Relaxed structures from a DFT study of these cases:
- Zr on Mo's site in MoSi2 (I4/mmm)
- Zr on Si's site in MoSi2 (I4/mmm)

They can include metastable forms and reference structures, such as a clean host or a free molecule. Learned potentials proposed many of the starting structures, and made any amorphous part.

A periodic cell (Mo74Si150Zr), relaxed in r2SCAN:
225
Lattice="-16.0086 0 0 0 16.0086 0 -8.0043 8.0043 -11.7282" pbc="T T T"
Si -22.383 9.634 -10.42
Si -19.207 9.607 -10.437
Si -16.009 9.606 -10.439
Si -12.81 9.607 -10.437
Si -9.634 9.634 -10.42
Si -22.41 12.81 -10.437
Si -19.206 12.811 -10.439
Si -16.009 12.808 -10.44
Si -12.811 12.811 -10.439
Si -9.607 12.81 -10.437
Si -22.411 16.009 -10.439
Si -19.209 16.009 -10.44
Si -16.009 16.009 -10.439
Si -12.808 16.009 -10.44
Si -9.606 16.009 -10.439
Si -22.41 19.207 -10.437
Si -19.206 19.206 -10.439
Si -16.009 19.209 -10.44
Si -12.811 19.206 -10.439
Si -9.607 19.207 -10.437
Si -22.383 22.383 -10.42
Si -19.207 22.41 -10.437
Si -16.009 22.411 -10.439
Si -12.81 22.41 -10.437
Si -9.634 22.383 -10.42
Si -20.808 8.004 -9.103
Si -17.609 8.004 -9.107
Si -14.408 8.004 -9.107
Si -11.209 8.004 -9.103
Si -8.004 8.004 -9.088
Si -20.808 11.209 -9.105
Si -17.609 11.207 -9.107
Si -14.408 11.207 -9.107
Si -11.209 11.209 -9.105
Si -8.004 11.209 -9.103
Si -20.81 14.408 -9.107
Si -17.609 14.408 -9.107
Si -14.408 14.408 -9.107
Si -11.207 14.408 -9.107
Si -8.004 14.408 -9.107
Si -20.81 17.609 -9.107
Si -17.609 17.609 -9.107
Si -14.408 17.609 -9.107
Si -11.207 17.609 -9.107
Si -8.004 17.609 -9.107
Si -20.808 20.808 -9.105
Si -17.609 20.81 -9.107
Si -14.408 20.81 -9.107
Si -11.209 20.808 -9.105
Si -8.004 20.808 -9.103
Mo -19.205 6.402 -7.816
Mo -16.009 6.404 -7.819
Mo -12.812 6.402 -7.816
Mo -9.616 6.392 -7.8
Mo -6.392 6.392 -7.8
Mo -19.205 9.607 -7.816
Mo -16.009 9.605 -7.819
Mo -12.812 9.607 -7.816
Mo -9.616 9.616 -7.8
Mo -6.392 9.616 -7.8
Mo -19.209 12.808 -7.819
Mo -16.009 12.806 -7.821
Mo -12.808 12.808 -7.819
Mo -9.607 12.812 -7.816
Mo -6.402 12.812 -7.816
Mo -19.211 16.009 -7.821
Mo -16.009 16.009 -7.822
Mo -12.806 16.009 -7.821
Mo -9.605 16.009 -7.819
Mo -6.404 16.009 -7.819
Mo -19.209 19.209 -7.819
Mo -16.009 19.211 -7.821
Mo -12.808 19.209 -7.819
Mo -9.607 19.205 -7.816
Mo -6.402 19.205 -7.816
Si -17.609 4.803 -6.531
Si -14.408 4.803 -6.531
Si -11.207 4.802 -6.527
Si -8.004 4.802 -6.527
Si -4.802 4.802 -6.527
Si -17.609 8.004 -6.53
Si -14.408 8.004 -6.53
Si -11.207 8.004 -6.527
Si -8.004 8.004 -6.532
Si -4.802 8.004 -6.527
Si -17.609 11.206 -6.531
Si -14.408 11.206 -6.531
Si -11.207 11.207 -6.527
Si -8.004 11.207 -6.527
Si -4.802 11.207 -6.527
Si -17.61 14.407 -6.531
Si -14.407 14.407 -6.531
Si -11.206 14.408 -6.531
Si -8.004 14.408 -6.53
Si -4.803 14.408 -6.531
Si -17.61 17.61 -6.531
Si -14.407 17.61 -6.531
Si -11.206 17.609 -6.531
Si -8.004 17.609 -6.53
Si -4.803 17.609 -6.531
Si -19.21 6.404 -5.197
Si -16.009 6.404 -5.198
Si -12.807 6.404 -5.197
Si -9.606 6.402 -5.197
Si -6.402 6.402 -5.197
Si -19.21 9.605 -5.197
Si -16.009 9.605 -5.198
Si -12.807 9.605 -5.197
Si -9.606 9.606 -5.197
Si -6.402 9.606 -5.197
Si -19.211 12.806 -5.201
Si -16.009 12.806 -5.201
Si -12.806 12.806 -5.201
Si -9.605 12.807 -5.197
Si -6.404 12.807 -5.197
Si -19.211 16.009 -5.201
Si -16.009 16.009 -5.196
Si -12.806 16.009 -5.201
Si -9.605 16.009 -5.198
Si -6.404 16.009 -5.198
Si -19.211 19.211 -5.201
Si -16.009 19.211 -5.201
Si -12.806 19.211 -5.201
Si -9.605 19.21 -5.197
Si -6.404 19.21 -5.197
Mo -17.611 4.808 -3.913
Mo -14.406 4.808 -3.913
Mo -11.205 4.804 -3.909
Mo -8.004 4.802 -3.907
Mo -4.804 4.804 -3.909
Mo -17.609 8.004 -3.909
Mo -14.408 8.004 -3.909
Mo -11.207 8.004 -3.907
Mo -8.004 8.004 -3.907
Mo -4.802 8.004 -3.907
Mo -17.611 11.201 -3.913
Mo -14.406 11.201 -3.913
Mo -11.205 11.205 -3.909
Mo -8.004 11.207 -3.907
Mo -4.804 11.205 -3.909
Mo -17.621 14.396 -3.928
Mo -14.396 14.396 -3.928
Mo -11.201 14.406 -3.913
Mo -8.004 14.408 -3.909
Mo -4.808 14.406 -3.913
Mo -17.621 17.621 -3.928
Mo -14.396 17.621 -3.928
Mo -11.201 17.611 -3.913
Mo -8.004 17.609 -3.909
Mo -4.808 17.611 -3.913
Si -16.009 3.205 -2.625
Si -12.804 3.205 -2.624
Si -9.605 3.202 -2.621
Si -6.404 3.202 -2.621
Si -3.205 3.205 -2.624
Si -16.009 6.404 -2.622
Si -12.806 6.404 -2.621
Si -9.605 6.404 -2.621
Si -6.404 6.404 -2.621
Si -3.202 6.404 -2.621
Si -16.009 9.605 -2.622
Si -12.806 9.605 -2.621
Si -9.605 9.605 -2.621
Si -6.404 9.605 -2.621
Si -3.202 9.605 -2.621
Si -16.009 12.804 -2.625
Si -12.804 12.804 -2.624
Si -9.605 12.806 -2.621
Si -6.404 12.806 -2.621
Si -3.205 12.804 -2.624
Si -16.009 16.009 -2.64
Si -12.804 16.009 -2.625
Si -9.605 16.009 -2.622
Si -6.404 16.009 -2.622
Si -3.205 16.009 -2.625
Si -14.379 1.63 -1.308
Si -11.203 1.603 -1.291
Si -8.004 1.602 -1.289
Si -4.806 1.603 -1.291
Si -1.63 1.63 -1.308
Si -14.406 4.806 -1.291
Si -11.202 4.807 -1.29
Si -8.004 4.803 -1.288
Si -4.807 4.807 -1.29
Si -1.603 4.806 -1.291
Si -14.407 8.004 -1.289
Si -11.205 8.004 -1.288
Si -8.004 8.004 -1.289
Si -4.803 8.004 -1.288
Si -1.602 8.004 -1.289
Si -14.406 11.203 -1.291
Si -11.202 11.202 -1.29
Si -8.004 11.205 -1.288
Si -4.807 11.202 -1.29
Si -1.603 11.203 -1.291
Si -14.379 14.379 -1.308
Si -11.203 14.406 -1.291
Si -8.004 14.407 -1.289
Si -4.806 14.406 -1.291
Si -1.63 14.379 -1.308
Mo -12.777 0 0
Mo -9.602 0 0
Mo -6.407 0 0
Mo -3.232 0 0
Zr 0 0 0
Mo -12.793 3.215 0
Mo -9.603 3.203 0
Mo -6.406 3.203 0
Mo -3.215 3.215 0
Mo 0 3.232 0
Mo -12.806 6.406 0
Mo -9.604 6.404 0
Mo -6.404 6.404 0
Mo -3.203 6.406 0
Mo 0 6.407 0
Mo -12.806 9.603 0
Mo -9.604 9.604 0
Mo -6.404 9.604 0
Mo -3.203 9.603 0
Mo 0 9.602 0
Mo -12.793 12.793 0
Mo -9.603 12.806 0
Mo -6.406 12.806 0
Mo -3.215 12.793 0
Mo 0 12.777 0

A periodic cell (Mo75Si149Zr), relaxed in r2SCAN:
225
Lattice="-16.0086 0 0 0 16.0086 0 -8.0043 8.0043 -11.7282" pbc="T T T"
Mo -11.251 8.05 -11.662
Mo -7.959 8.05 -11.662
Mo -11.251 20.766 -11.662
Mo -7.959 20.766 -11.662
Si -22.402 9.615 -10.428
Si -19.211 9.604 -10.441
Si -16.008 9.604 -10.441
Si -12.817 9.615 -10.428
Si -9.605 9.622 -10.413
Si -22.414 12.806 -10.441
Si -19.21 12.807 -10.444
Si -16.009 12.807 -10.444
Si -12.805 12.806 -10.441
Si -9.605 12.807 -10.439
Si -22.414 16.009 -10.441
Si -19.21 16.008 -10.444
Si -16.009 16.008 -10.444
Si -12.805 16.009 -10.441
Si -9.605 16.009 -10.439
Si -22.402 19.2 -10.428
Si -19.211 19.212 -10.441
Si -16.008 19.212 -10.441
Si -12.817 19.2 -10.428
Si -9.605 19.194 -10.413
Si -22.396 22.412 -10.413
Si -19.211 22.412 -10.439
Si -16.008 22.412 -10.439
Si -12.823 22.412 -10.413
Si -9.605 22.412 -10.38
Si -20.809 8.004 -9.101
Si -17.609 8.003 -9.107
Si -14.41 8.004 -9.101
Si -11.213 8.011 -9.082
Si -7.998 8.011 -9.082
Si -20.808 11.209 -9.108
Si -17.609 11.203 -9.112
Si -14.41 11.209 -9.108
Si -11.206 11.208 -9.101
Si -8.005 11.208 -9.101
Si -20.814 14.408 -9.112
Si -17.609 14.408 -9.114
Si -14.405 14.408 -9.112
Si -11.205 14.408 -9.107
Si -8.005 14.408 -9.107
Si -20.808 17.607 -9.108
Si -17.609 17.612 -9.112
Si -14.41 17.607 -9.108
Si -11.206 17.607 -9.101
Si -8.005 17.607 -9.101
Si -20.809 20.811 -9.101
Si -17.609 20.812 -9.107
Si -14.41 20.811 -9.101
Si -11.213 20.804 -9.082
Si -7.998 20.804 -9.082
Mo -19.21 6.403 -7.817
Mo -16.009 6.403 -7.817
Mo -12.812 6.403 -7.801
Mo -9.605 6.403 -7.814
Mo -6.399 6.403 -7.801
Mo -19.21 9.603 -7.821
Mo -16.008 9.603 -7.821
Mo -12.81 9.608 -7.812
Mo -9.605 9.61 -7.801
Mo -6.4 9.608 -7.812
Mo -19.215 12.802 -7.833
Mo -16.004 12.802 -7.833
Mo -12.805 12.807 -7.821
Mo -9.605 12.808 -7.817
Mo -6.405 12.807 -7.821
Mo -19.215 16.013 -7.833
Mo -16.004 16.013 -7.833
Mo -12.805 16.009 -7.821
Mo -9.605 16.008 -7.817
Mo -6.405 16.009 -7.821
Mo -19.21 19.212 -7.821
Mo -16.008 19.212 -7.821
Mo -12.81 19.207 -7.812
Mo -9.605 19.206 -7.801
Mo -6.4 19.207 -7.812
Si -17.609 14.408 -6.559
Si -17.609 4.804 -6.531
Si -14.41 4.802 -6.527
Si -11.207 4.802 -6.521
Si -8.004 4.802 -6.521
Si -4.801 4.802 -6.527
Si -17.609 8.002 -6.531
Si -14.41 8.005 -6.527
Si -11.207 8.005 -6.521
Si -8.004 8.005 -6.521
Si -4.801 8.005 -6.527
Si -17.609 11.201 -6.541
Si -14.406 11.204 -6.536
Si -11.206 11.208 -6.527
Si -8.004 11.208 -6.527
Si -4.804 11.204 -6.536
Si -14.403 14.408 -6.541
Si -11.204 14.408 -6.531
Si -8.006 14.408 -6.531
Si -4.808 14.408 -6.541
Si -17.609 17.615 -6.541
Si -14.406 17.611 -6.536
Si -11.206 17.607 -6.527
Si -8.004 17.607 -6.527
Si -4.804 17.611 -6.536
Si -19.21 6.403 -5.195
Si -16.009 6.403 -5.195
Si -12.809 6.403 -5.191
Si -9.605 6.403 -5.189
Si -6.401 6.403 -5.191
Si -19.209 9.597 -5.203
Si -16.009 9.597 -5.203
Si -12.8 9.599 -5.198
Si -9.605 9.607 -5.191
Si -6.41 9.599 -5.198
Si -19.212 12.805 -5.233
Si -16.007 12.805 -5.233
Si -12.799 12.808 -5.203
Si -9.605 12.807 -5.195
Si -6.411 12.808 -5.203
Si -19.212 16.011 -5.233
Si -16.007 16.011 -5.233
Si -12.799 16.008 -5.203
Si -9.605 16.008 -5.195
Si -6.411 16.008 -5.203
Si -19.209 19.218 -5.203
Si -16.009 19.218 -5.203
Si -12.8 19.217 -5.198
Si -9.605 19.208 -5.191
Si -6.41 19.217 -5.198
Mo -17.609 14.408 -4.024
Mo -17.609 4.805 -3.907
Mo -14.408 4.802 -3.908
Mo -11.206 4.803 -3.905
Mo -8.005 4.803 -3.905
Mo -4.803 4.802 -3.908
Mo -17.609 8.002 -3.907
Mo -14.408 8.005 -3.908
Mo -11.206 8.004 -3.905
Mo -8.005 8.004 -3.905
Mo -4.803 8.005 -3.908
Mo -17.609 11.187 -3.927
Mo -14.403 11.201 -3.916
Mo -11.207 11.206 -3.908
Mo -8.003 11.206 -3.908
Mo -4.808 11.201 -3.916
Mo -14.389 14.408 -3.927
Mo -11.203 14.408 -3.907
Mo -8.007 14.408 -3.907
Mo -4.822 14.408 -3.927
Mo -17.609 17.629 -3.927
Mo -14.403 17.614 -3.916
Mo -11.207 17.609 -3.908
Mo -8.003 17.609 -3.908
Mo -4.808 17.614 -3.916
Si -15.945 12.743 -2.686
Si -3.265 12.743 -2.686
Si -15.945 16.072 -2.686
Si -3.265 16.072 -2.686
Si -16.014 3.205 -2.619
Si -12.804 3.205 -2.621
Si -9.605 3.201 -2.619
Si -6.406 3.205 -2.621
Si -3.196 3.205 -2.619
Si -16.01 6.403 -2.619
Si -12.808 6.403 -2.619
Si -9.605 6.403 -2.618
Si -6.403 6.403 -2.619
Si -3.2 6.403 -2.619
Si -16.014 9.601 -2.619
Si -12.804 9.602 -2.621
Si -9.605 9.606 -2.619
Si -6.406 9.602 -2.621
Si -3.196 9.601 -2.619
Si -12.803 12.812 -2.619
Si -9.605 12.808 -2.619
Si -6.407 12.812 -2.619
Si -12.803 16.003 -2.619
Si -9.605 16.007 -2.619
Si -6.407 16.003 -2.619
Si -14.393 1.616 -1.284
Si -11.206 1.599 -1.287
Si -8.004 1.599 -1.287
Si -4.817 1.616 -1.284
Si -1.601 1.571 -1.283
Si -14.409 4.803 -1.287
Si -11.206 4.803 -1.287
Si -8.005 4.803 -1.287
Si -4.801 4.803 -1.287
Si -1.601 4.802 -1.286
Si -14.409 8.004 -1.287
Si -11.206 8.004 -1.287
Si -8.005 8.004 -1.287
Si -4.801 8.004 -1.287
Si -1.601 8.005 -1.286
Si -14.393 11.191 -1.284
Si -11.206 11.208 -1.287
Si -8.004 11.208 -1.287
Si -4.817 11.191 -1.284
Si -1.601 11.236 -1.283
Si -14.438 14.408 -1.283
Si -11.207 14.408 -1.286
Si -8.004 14.408 -1.286
Si -4.772 14.408 -1.283
Zr -1.601 14.408 -1.345
Mo -12.806 -0.001 0
Mo -9.605 -0.001 0.001
Mo -6.404 -0.001 0
Mo -12.805 3.204 0
Mo -9.605 3.2 -0.001
Mo -6.406 3.204 0
Mo -3.2 3.202 0
Mo -0.001 3.202 0
Mo -12.809 6.403 -0.001
Mo -9.605 6.403 -0.002
Mo -6.402 6.403 -0.001
Mo -3.201 6.403 0.001
Mo -0.001 6.403 0.001
Mo -12.805 9.603 0
Mo -9.605 9.607 -0.001
Mo -6.406 9.603 0
Mo -3.2 9.604 0
Mo -0.001 9.604 0
Mo -12.806 12.808 0
Mo -9.605 12.808 0.001
Mo -6.404 12.808 0
